Relaxed structures from a DFT study of Mn on Ga's site at the threading edge (a-type) dislocation in GaN (P63mc)

They can include metastable forms and reference structures, such as a clean host or a free molecule. Learned potentials proposed many of the starting structures, and made any amorphous part.

The defect in the perfect supercell (Ga335MnN336, charge -1, net moment 5 μB), relaxed in r2SCAN:
672
Lattice="17.5099 -19.2996 0 20.6935 19.2996 0 0 0 10.3674" pbc="T T T"
N 15.917 -14.698 1.943
N 19.103 -14.698 1.943
N 22.289 -14.702 1.945
N 11.14 -11.946 1.948
N 14.322 -11.942 1.947
N 17.51 -11.943 1.943
N 20.698 -11.942 1.947
N 23.88 -11.945 1.948
N 9.55 -9.19 1.949
N 12.732 -9.187 1.949
N 15.917 -9.188 1.948
N 19.103 -9.188 1.948
N 22.288 -9.187 1.949
N 25.47 -9.189 1.95
N 7.959 -6.434 1.949
N 11.142 -6.432 1.95
N 14.326 -6.432 1.95
N 17.51 -6.432 1.95
N 20.694 -6.432 1.95
N 30.244 -6.434 1.95
N 6.368 -3.678 1.948
N 9.551 -3.676 1.949
N 28.652 -3.676 1.95
N 31.835 -3.678 1.948
N 1.596 -0.923 1.943
N 4.778 -0.921 1.943
N 7.961 -0.919 1.948
N 11.144 -0.919 1.95
N 27.059 -0.919 1.95
N 30.242 -0.919 1.948
N 33.424 -0.921 1.944
N 36.607 -0.923 1.943
N 3.189 1.836 1.943
N 6.374 1.839 1.947
N 9.555 1.839 1.949
N 28.648 1.838 1.949
N 31.829 1.839 1.948
N 35.014 1.836 1.943
N 7.962 4.596 1.948
N 11.145 4.595 1.95
N 27.059 4.595 1.95
N 30.241 4.596 1.948
N 33.424 4.597 1.945
N 9.553 7.353 1.95
N 28.651 7.352 1.949
N 17.51 10.107 1.95
N 20.693 10.107 1.95
N 23.877 10.107 1.95
N 27.06 10.108 1.95
N 15.917 12.863 1.949
N 19.101 12.863 1.948
N 22.285 12.863 1.948
N 25.47 12.863 1.949
N 17.507 15.617 1.948
N 20.693 15.619 1.945
N 23.879 15.617 1.947
N 23.878 -6.431 1.95
N 27.061 -6.433 1.95
N 12.735 -3.675 1.95
N 15.918 -3.675 1.95
N 19.102 -3.675 1.951
N 22.285 -3.675 1.951
N 25.469 -3.675 1.95
N 14.327 -0.919 1.951
N 17.51 -0.919 1.951
N 20.693 -0.919 1.951
N 23.876 -0.919 1.951
N 12.737 1.838 1.95
N 15.919 1.838 1.951
N 19.102 1.838 1.951
N 22.284 1.838 1.951
N 25.467 1.838 1.95
N 14.327 4.595 1.951
N 17.51 4.595 1.951
N 20.693 4.595 1.951
N 23.876 4.595 1.951
N 12.735 7.352 1.95
N 15.918 7.351 1.951
N 19.102 7.351 1.951
N 22.285 7.351 1.95
N 25.468 7.351 1.95
N 11.143 10.109 1.95
N 14.326 10.107 1.95
N 17.509 -17.462 2.05
Ga 14.332 -15.627 2.575
Ga 17.51 -15.633 2.588
Ga 20.687 -15.627 2.575
Ga 12.736 -12.869 2.584
Ga 15.918 -12.87 2.58
Ga 19.101 -12.87 2.58
Ga 22.284 -12.869 2.585
Ga 11.143 -10.11 2.587
Ga 14.326 -10.11 2.587
Ga 17.51 -10.113 2.585
Ga 20.694 -10.11 2.587
Ga 23.877 -10.11 2.587
Ga 27.06 -10.11 2.588
Ga 9.55 -7.352 2.588
Ga 12.734 -7.352 2.588
Ga 15.918 -7.354 2.587
Ga 19.102 -7.354 2.587
Ga 22.286 -7.352 2.588
Ga 25.469 -7.352 2.588
Ga 28.653 -7.352 2.588
Ga 4.774 -4.595 2.587
Ga 7.957 -4.594 2.587
Ga 11.141 -4.595 2.588
Ga 14.326 -4.596 2.588
Ga 17.51 -4.596 2.589
Ga 20.694 -4.596 2.589
Ga 23.878 -4.595 2.589
Ga 27.062 -4.595 2.588
Ga 30.246 -4.594 2.587
Ga 3.18 -1.836 2.58
Ga 6.364 -1.836 2.585
Ga 9.549 -1.837 2.587
Ga 12.734 -1.838 2.589
Ga 15.918 -1.839 2.589
Ga 19.102 -1.839 2.589
Ga 22.286 -1.838 2.589
Ga 25.47 -1.838 2.589
Ga 28.654 -1.837 2.588
Ga 31.839 -1.836 2.585
Ga 35.023 -1.836 2.58
Ga 1.583 0.924 2.588
Ga 4.772 0.92 2.58
Ga 7.958 0.92 2.587
Ga 11.142 0.919 2.588
Ga 14.326 0.919 2.589
Ga 17.51 0.919 2.59
Ga 20.693 0.919 2.59
Ga 23.877 0.919 2.589
Ga 27.061 0.919 2.588
Ga 30.245 0.92 2.587
Ga 33.431 0.921 2.58
Ga 36.62 0.924 2.588
Ga 6.364 3.676 2.585
Ga 9.55 3.676 2.587
Ga 12.734 3.676 2.589
Ga 15.918 3.676 2.59
Ga 19.102 3.676 2.59
Ga 22.285 3.676 2.589
Ga 25.469 3.676 2.589
Ga 28.654 3.676 2.587
Ga 31.839 3.676 2.585
Ga 7.958 6.433 2.587
Ga 11.142 6.433 2.588
Ga 14.326 6.433 2.589
Ga 17.51 6.433 2.589
Ga 20.694 6.433 2.589
Ga 23.877 6.433 2.589
Ga 27.061 6.433 2.588
Ga 30.245 6.433 2.587
Ga 12.734 9.19 2.589
Ga 15.918 9.191 2.589
Ga 19.102 9.191 2.589
Ga 22.285 9.191 2.588
Ga 25.469 9.19 2.588
Ga 28.653 9.19 2.588
Ga 14.326 11.947 2.588
Ga 17.511 11.948 2.587
Ga 20.694 11.949 2.587
Ga 23.876 11.948 2.587
Ga 27.06 11.947 2.588
Ga 15.919 14.704 2.587
Ga 19.103 14.707 2.585
Ga 22.284 14.707 2.584
Ga 20.693 17.469 2.575
N 14.323 -15.622 4.529
N 20.697 -15.621 4.529
N 12.733 -12.865 4.538
N 15.916 -12.859 4.534
N 19.104 -12.859 4.534
N 22.287 -12.864 4.538
N 11.142 -10.108 4.54
N 14.325 -10.105 4.54
N 17.51 -10.106 4.539
N 20.695 -10.105 4.54
N 23.878 -10.108 4.541
N 27.061 -10.109 4.542
N 9.551 -7.352 4.541
N 12.734 -7.35 4.541
N 15.918 -7.35 4.541
N 19.102 -7.35 4.541
N 25.469 -7.351 4.542
N 28.652 -7.353 4.542
N 22.286 -7.35 4.542
N 4.778 -4.599 4.54
N 7.96 -4.596 4.541
N 11.143 -4.594 4.541
N 14.326 -4.594 4.542
N 17.51 -4.594 4.542
N 20.694 -4.594 4.542
N 23.877 -4.594 4.542
N 27.06 -4.595 4.542
N 30.243 -4.596 4.541
N 3.188 -1.843 4.534
N 6.369 -1.839 4.539
N 9.552 -1.838 4.541
N 12.735 -1.838 4.542
N 15.918 -1.838 4.543
N 19.102 -1.838 4.543
N 22.285 -1.838 4.543
N 25.468 -1.838 4.542
N 28.651 -1.838 4.541
N 31.834 -1.84 4.539
N 35.015 -1.844 4.534
N 4.782 0.917 4.534
N 7.963 0.919 4.54
N 11.145 0.919 4.542
N 14.327 0.919 4.543
N 17.51 0.919 4.543
N 20.693 0.919 4.543
N 23.876 0.919 4.543
N 27.058 0.919 4.542
N 30.24 0.918 4.54
N 33.421 0.917 4.534
N 6.37 3.677 4.538
N 9.553 3.676 4.541
N 12.736 3.676 4.542
N 15.919 3.676 4.543
N 19.102 3.676 4.543
N 22.285 3.676 4.543
N 25.468 3.676 4.542
N 28.65 3.676 4.541
N 31.833 3.677 4.538
N 7.961 6.434 4.54
N 11.143 6.433 4.542
N 14.327 6.433 4.543
N 17.51 6.432 4.543
N 20.693 6.432 4.543
N 23.876 6.433 4.542
N 27.06 6.433 4.542
N 30.243 6.434 4.54
N 12.734 9.189 4.542
N 15.918 9.189 4.542
N 19.101 9.189 4.542
N 22.285 9.189 4.542
N 25.469 9.189 4.542
N 28.652 9.19 4.541
N 14.325 11.945 4.542
N 17.509 11.945 4.541
N 20.693 11.945 4.54
N 23.877 11.945 4.54
N 27.061 11.946 4.541
N 15.915 14.701 4.54
N 19.101 14.702 4.538
N 22.286 14.702 4.538
N 20.693 17.458 4.529
N 17.51 -15.61 4.55
N 1.604 0.912 4.55
N 36.599 0.912 4.55
Ga 17.51 -17.462 5.169
Ga 15.916 -14.703 5.174
Ga 19.103 -14.703 5.174
Ga 22.281 -14.707 5.175
Ga 17.51 -11.951 5.176
Ga 11.145 -11.949 5.178
Ga 14.327 -11.948 5.176
Ga 20.692 -11.948 5.176
Ga 23.875 -11.949 5.178
Ga 9.551 -9.191 5.179
Ga 12.734 -9.19 5.179
Ga 15.918 -9.192 5.178
Ga 19.101 -9.192 5.178
Ga 22.285 -9.191 5.179
Ga 25.468 -9.191 5.18
Ga 7.958 -6.433 5.179
Ga 11.142 -6.433 5.18
Ga 14.326 -6.434 5.18
Ga 17.51 -6.434 5.18
Ga 20.693 -6.434 5.18
Ga 23.877 -6.433 5.18
Ga 27.061 -6.433 5.18
Ga 30.245 -6.433 5.18
Ga 6.366 -3.675 5.178
Ga 9.549 -3.675 5.179
Ga 12.734 -3.676 5.18
Ga 15.918 -3.677 5.181
Ga 19.101 -3.677 5.181
Ga 22.285 -3.676 5.181
Ga 25.47 -3.676 5.181
Ga 28.654 -3.675 5.18
Ga 31.838 -3.675 5.178
Ga 1.592 -0.921 5.174
Ga 4.772 -0.917 5.176
Ga 7.957 -0.918 5.178
Ga 11.141 -0.919 5.18
Ga 14.326 -0.919 5.181
Ga 17.51 -0.92 5.181
Ga 20.694 -0.919 5.181
Ga 23.878 -0.919 5.181
Ga 27.062 -0.919 5.18
Ga 30.246 -0.918 5.178
Ga 33.431 -0.917 5.176
Ga 36.611 -0.921 5.174
Ga 3.185 1.839 5.174
Ga 6.365 1.837 5.177
Ga 9.55 1.838 5.179
Ga 12.734 1.838 5.181
Ga 15.918 1.838 5.181
Ga 19.102 1.838 5.181
Ga 22.285 1.838 5.181
Ga 25.469 1.838 5.181
Ga 28.653 1.838 5.179
Ga 31.838 1.837 5.177
Ga 35.018 1.839 5.174
Ga 7.957 4.594 5.178
Ga 11.141 4.595 5.18
Ga 14.326 4.595 5.181
Ga 17.51 4.595 5.181
Ga 20.694 4.595 5.181
Ga 23.877 4.595 5.181
Ga 27.062 4.595 5.18
Ga 30.247 4.594 5.178
Ga 33.432 4.593 5.175
Ga 9.55 7.352 5.18
Ga 12.734 7.352 5.181
Ga 15.918 7.352 5.181
Ga 19.102 7.353 5.181
Ga 22.285 7.353 5.181
Ga 25.469 7.352 5.18
Ga 28.654 7.352 5.18
Ga 11.142 10.109 5.18
Ga 14.326 10.109 5.181
Ga 17.51 10.11 5.18
Ga 20.694 10.111 5.18
Ga 23.877 10.11 5.18
Ga 27.061 10.109 5.18
Ga 15.918 12.867 5.179
Ga 19.102 12.869 5.178
Ga 22.285 12.869 5.178
Ga 25.469 12.867 5.179
Ga 17.51 15.625 5.177
Ga 20.694 15.628 5.175
Ga 23.877 15.625 5.176
N 17.51 -17.462 7.126
N 15.906 -14.697 7.119
N 19.113 -14.696 7.119
N 22.29 -14.701 7.128
N 11.14 -11.945 7.131
N 14.323 -11.942 7.129
N 17.51 -11.946 7.13
N 20.697 -11.942 7.129
N 23.88 -11.945 7.132
N 9.55 -9.189 7.133
N 12.732 -9.187 7.132
N 15.918 -9.188 7.132
N 19.102 -9.188 7.132
N 22.288 -9.187 7.132
N 25.47 -9.189 7.133
N 7.959 -6.433 7.133
N 11.142 -6.432 7.133
N 14.326 -6.432 7.133
N 17.51 -6.432 7.133
N 20.694 -6.432 7.133
N 23.878 -6.431 7.134
N 27.061 -6.433 7.134
N 30.244 -6.434 7.133
N 6.368 -3.677 7.131
N 9.551 -3.676 7.133
N 12.735 -3.675 7.134
N 15.918 -3.675 7.134
N 19.102 -3.675 7.134
N 22.285 -3.675 7.134
N 25.469 -3.675 7.134
N 28.652 -3.676 7.133
N 31.835 -3.677 7.132
N 1.592 -0.933 7.119
N 4.776 -0.919 7.13
N 7.961 -0.919 7.132
N 11.144 -0.919 7.133
N 14.327 -0.919 7.134
N 17.51 -0.919 7.135
N 20.693 -0.919 7.135
N 23.876 -0.919 7.134
N 27.059 -0.919 7.133
N 30.242 -0.919 7.132
N 33.427 -0.92 7.13
N 36.61 -0.933 7.119
N 3.196 1.844 7.119
N 6.373 1.839 7.129
N 9.555 1.839 7.132
N 12.736 1.838 7.134
N 15.919 1.838 7.135
N 19.102 1.838 7.135
N 22.284 1.838 7.135
N 25.467 1.838 7.134
N 28.649 1.838 7.132
N 31.83 1.839 7.129
N 35.007 1.844 7.119
N 7.962 4.596 7.132
N 11.145 4.595 7.133
N 14.327 4.595 7.134
N 17.51 4.595 7.135
N 20.693 4.595 7.135
N 23.876 4.595 7.134
N 27.059 4.595 7.133
N 30.241 4.596 7.132
N 33.423 4.598 7.128
N 9.553 7.353 7.133
N 12.735 7.352 7.134
N 15.918 7.351 7.134
N 19.101 7.351 7.134
N 22.285 7.351 7.134
N 25.468 7.351 7.134
N 28.651 7.352 7.133
N 11.143 10.109 7.134
N 14.326 10.107 7.134
N 17.509 10.107 7.133
N 20.693 10.107 7.133
N 23.877 10.107 7.133
N 27.06 10.108 7.133
N 15.917 12.863 7.132
N 19.101 12.863 7.132
N 22.286 12.863 7.132
N 25.47 12.863 7.132
N 17.507 15.618 7.129
N 20.693 15.617 7.128
N 23.879 15.618 7.129
Ga 14.329 -15.625 7.768
Ga 17.51 -15.615 7.769
Ga 20.691 -15.625 7.768
Ga 12.736 -12.868 7.769
Ga 15.916 -12.87 7.772
Ga 19.103 -12.87 7.772
Ga 22.284 -12.868 7.769
Ga 11.143 -10.11 7.771
Ga 14.325 -10.11 7.77
Ga 17.51 -10.114 7.77
Ga 20.694 -10.11 7.77
Ga 23.877 -10.11 7.771
Ga 27.061 -10.109 7.772
Ga 9.55 -7.352 7.771
Ga 12.734 -7.352 7.771
Ga 15.918 -7.354 7.771
Ga 19.101 -7.354 7.771
Ga 22.286 -7.352 7.772
Ga 25.469 -7.352 7.772
Ga 28.653 -7.352 7.772
Ga 4.774 -4.595 7.77
Ga 7.957 -4.594 7.771
Ga 11.141 -4.595 7.772
Ga 14.326 -4.596 7.772
Ga 17.51 -4.596 7.772
Ga 20.694 -4.596 7.773
Ga 23.878 -4.595 7.773
Ga 27.062 -4.595 7.772
Ga 30.246 -4.594 7.771
Ga 3.179 -1.837 7.772
Ga 6.363 -1.836 7.77
Ga 9.549 -1.837 7.771
Ga 12.733 -1.838 7.772
Ga 15.918 -1.839 7.773
Ga 19.102 -1.839 7.773
Ga 22.286 -1.838 7.773
Ga 25.47 -1.838 7.772
Ga 28.654 -1.837 7.771
Ga 31.84 -1.836 7.77
Ga 35.024 -1.837 7.772
Ga 1.599 0.915 7.769
Ga 4.772 0.922 7.772
Ga 7.958 0.92 7.77
Ga 11.142 0.919 7.772
Ga 14.326 0.919 7.773
Ga 17.51 0.919 7.773
Ga 20.693 0.919 7.773
Ga 23.877 0.919 7.773
Ga 27.061 0.919 7.772
Ga 30.245 0.92 7.77
Ga 33.431 0.922 7.772
Ga 36.604 0.915 7.769
Ga 6.365 3.676 7.769
Ga 9.55 3.676 7.771
Ga 12.734 3.676 7.772
Ga 15.918 3.676 7.773
Ga 19.102 3.676 7.773
Ga 22.285 3.676 7.773
Ga 25.469 3.676 7.772
Ga 28.653 3.676 7.771
Ga 31.838 3.676 7.769
Ga 7.958 6.433 7.771
Ga 11.142 6.433 7.772
Ga 14.326 6.433 7.773
Ga 17.51 6.433 7.773
Ga 20.694 6.433 7.773
Ga 23.877 6.433 7.772
Ga 27.061 6.433 7.772
Ga 30.245 6.433 7.77
Ga 12.734 9.19 7.772
Ga 15.918 9.19 7.772
Ga 19.102 9.191 7.772
Ga 22.285 9.191 7.772
Ga 25.469 9.19 7.772
Ga 28.653 9.19 7.771
Ga 14.326 11.947 7.772
Ga 17.51 11.948 7.771
Ga 20.694 11.948 7.771
Ga 23.877 11.948 7.771
Ga 27.06 11.947 7.771
Ga 15.919 14.704 7.77
Ga 19.102 14.706 7.769
Ga 22.285 14.706 7.769
Ga 20.693 17.465 7.768
N 14.321 -15.62 9.72
N 20.699 -15.62 9.72
N 17.51 -15.509 9.677
N 12.729 -12.863 9.722
N 22.291 -12.862 9.722
N 15.904 -12.84 9.722
N 19.116 -12.84 9.722
N 11.14 -10.107 9.724
N 14.321 -10.098 9.723
N 17.51 -10.102 9.723
N 20.699 -10.098 9.723
N 23.88 -10.107 9.725
N 27.062 -10.109 9.725
N 9.551 -7.352 9.725
N 25.47 -7.351 9.726
N 28.652 -7.353 9.726
N 12.733 -7.348 9.725
N 15.918 -7.349 9.725
N 19.102 -7.348 9.725
N 22.288 -7.347 9.725
N 4.782 -4.605 9.723
N 7.961 -4.597 9.724
N 11.143 -4.594 9.725
N 14.326 -4.593 9.726
N 17.51 -4.593 9.726
N 20.694 -4.593 9.726
N 23.877 -4.593 9.726
N 27.06 -4.595 9.726
N 30.242 -4.597 9.725
N 3.198 -1.863 9.722
N 35.004 -1.864 9.722
N 6.373 -1.841 9.722
N 9.554 -1.838 9.725
N 12.736 -1.838 9.726
N 15.919 -1.837 9.726
N 19.102 -1.837 9.726
N 22.285 -1.837 9.726
N 25.467 -1.838 9.726
N 28.649 -1.839 9.725
N 31.83 -1.842 9.723
N 1.69 0.862 9.677
N 4.805 0.919 9.722
N 7.971 0.919 9.723
N 11.148 0.919 9.725
N 14.328 0.919 9.726
N 17.511 0.919 9.727
N 20.693 0.919 9.727
N 23.875 0.919 9.726
N 27.055 0.919 9.725
N 30.232 0.918 9.723
N 33.398 0.918 9.722
N 36.513 0.862 9.677
N 6.373 3.679 9.722
N 9.554 3.677 9.725
N 12.736 3.676 9.726
N 15.919 3.676 9.726
N 19.102 3.676 9.727
N 22.284 3.676 9.726
N 25.467 3.676 9.726
N 28.649 3.677 9.725
N 31.83 3.678 9.722
N 7.963 6.435 9.724
N 11.144 6.433 9.725
N 14.327 6.433 9.726
N 17.51 6.432 9.726
N 20.693 6.432 9.726
N 23.876 6.432 9.726
N 27.059 6.433 9.725
N 30.241 6.435 9.724
N 12.734 9.189 9.726
N 15.918 9.188 9.726
N 19.101 9.188 9.726
N 22.285 9.188 9.725
N 25.468 9.189 9.725
N 28.652 9.19 9.725
N 14.324 11.943 9.725
N 17.509 11.943 9.725
N 20.693 11.943 9.724
N 23.877 11.944 9.724
N 27.063 11.944 9.724
N 15.911 14.694 9.723
N 19.101 14.698 9.722
N 22.286 14.698 9.722
N 20.693 17.455 9.72
Ga 3.183 1.827 10.35
Mn 17.51 -17.462 10.355
Ga 15.928 -14.699 10.35
Ga 19.091 -14.699 10.35
Ga 22.281 -14.707 10.358
Ga 17.51 -11.95 10.355
Ga 11.143 -11.948 10.362
Ga 14.322 -11.94 10.361
Ga 20.698 -11.941 10.361
Ga 23.877 -11.948 10.362
Ga 9.551 -9.19 10.363
Ga 12.732 -9.187 10.363
Ga 15.918 -9.191 10.361
Ga 19.102 -9.191 10.361
Ga 22.287 -9.187 10.363
Ga 25.469 -9.19 10.364
Ga 7.959 -6.433 10.363
Ga 11.141 -6.432 10.363
Ga 14.326 -6.433 10.363
Ga 17.51 -6.434 10.363
Ga 20.694 -6.433 10.364
Ga 23.878 -6.432 10.364
Ga 27.061 -6.433 10.364
Ga 30.245 -6.433 10.363
Ga 6.366 -3.676 10.361
Ga 9.55 -3.675 10.363
Ga 12.734 -3.676 10.364
Ga 15.918 -3.677 10.364
Ga 19.102 -3.677 10.364
Ga 22.285 -3.676 10.365
Ga 25.47 -3.675 10.364
Ga 28.653 -3.676 10.363
Ga 31.837 -3.676 10.361
Ga 1.601 -0.913 10.35
Ga 4.773 -0.918 10.355
Ga 7.958 -0.918 10.361
Ga 11.142 -0.919 10.363
Ga 14.326 -0.919 10.364
Ga 17.51 -0.919 10.365
Ga 20.693 -0.919 10.365
Ga 23.877 -0.919 10.365
Ga 27.061 -0.919 10.364
Ga 30.245 -0.918 10.361
Ga 33.43 -0.918 10.355
Ga 36.602 -0.913 10.35
Ga 6.375 1.839 10.361
Ga 9.554 1.838 10.363
Ga 12.736 1.838 10.364
Ga 15.918 1.838 10.365
Ga 19.102 1.838 10.365
Ga 22.285 1.838 10.365
Ga 25.468 1.838 10.364
Ga 28.649 1.838 10.363
Ga 31.828 1.839 10.361
Ga 35.02 1.827 10.35
Ga 7.958 4.596 10.362
Ga 11.142 4.595 10.364
Ga 14.326 4.595 10.365
Ga 17.51 4.595 10.365
Ga 20.694 4.595 10.365
Ga 23.877 4.595 10.365
Ga 27.061 4.595 10.364
Ga 30.245 4.595 10.362
Ga 33.432 4.593 10.358
Ga 9.551 7.352 10.364
Ga 12.734 7.352 10.364
Ga 15.918 7.352 10.365
Ga 19.102 7.352 10.365
Ga 22.285 7.352 10.364
Ga 25.469 7.352 10.364
Ga 28.653 7.352 10.363
Ga 11.143 10.109 10.364
Ga 14.326 10.108 10.364
Ga 17.51 10.109 10.364
Ga 20.694 10.109 10.364
Ga 23.877 10.109 10.364
Ga 27.061 10.108 10.364
Ga 15.917 12.863 10.363
Ga 19.102 12.867 10.362
Ga 22.285 12.867 10.362
Ga 25.47 12.863 10.363
Ga 17.506 15.616 10.361
Ga 20.693 15.628 10.358
Ga 23.881 15.616 10.361
